Relaxed structures: I4/mmm In(101) on P-4m2 InGaAs2(112) [zincblende (110)]

10 cells of In(101) on 2 of InGaAs2(112), with [10-1] along [1-10]; the film is strained by +1.3% and +0.7% in the plane and −1.5% along its normal. The learned potential PET-MAD placed the film on the substrate, for up to three pairs of terminations. DFT then relaxed up to 6 Å on each side of the interface, with the rest of the substrate held and the rest of the film rigid, and the same atoms of each slab alone.

The strained slab of I4/mmm In(101) alone (In50), relaxed in r2SCAN+rVV10:
50
Lattice="5.8388 0 0 0 16.6428 0 0 0 24" pbc="T T F"
In 4.153 1.409 6.709
In 1.234 3.073 6.705
In 4.15 4.739 6.703
In 1.228 6.4 6.713
In 4.149 8.065 6.712
In 1.233 9.732 6.717
In 4.152 11.394 6.71
In 1.229 13.059 6.711
In 4.146 14.724 6.714
In 1.228 16.384 6.715
In 0.238 1.403 9.416
In 3.151 3.063 9.414
In 0.223 4.725 9.414
In 3.141 6.388 9.417
In 0.221 8.054 9.418
In 3.141 9.717 9.419
In 0.215 11.387 9.419
In 3.134 13.047 9.417
In 0.223 14.716 9.419
In 3.153 16.379 9.418
In 2.17 1.415 11.992
In 5.089 3.079 11.992
In 2.17 4.743 11.992
In 5.089 6.408 11.992
In 2.17 8.072 11.992
In 5.089 9.736 11.992
In 2.17 11.4 11.992
In 5.089 13.065 11.992
In 2.17 14.729 11.992
In 5.089 16.393 11.992
In 4.09 1.406 14.576
In 1.171 3.07 14.576
In 4.09 4.734 14.576
In 1.171 6.399 14.576
In 4.09 8.063 14.576
In 1.171 9.727 14.576
In 4.09 11.392 14.576
In 1.171 13.056 14.576
In 4.09 14.72 14.576
In 1.171 16.384 14.576
In 0.173 1.409 17.258
In 3.092 3.073 17.258
In 0.173 4.738 17.258
In 3.092 6.402 17.258
In 0.173 8.066 17.258
In 3.092 9.73 17.258
In 0.173 11.395 17.258
In 3.092 13.059 17.258
In 0.173 14.723 17.258
In 3.092 16.387 17.258
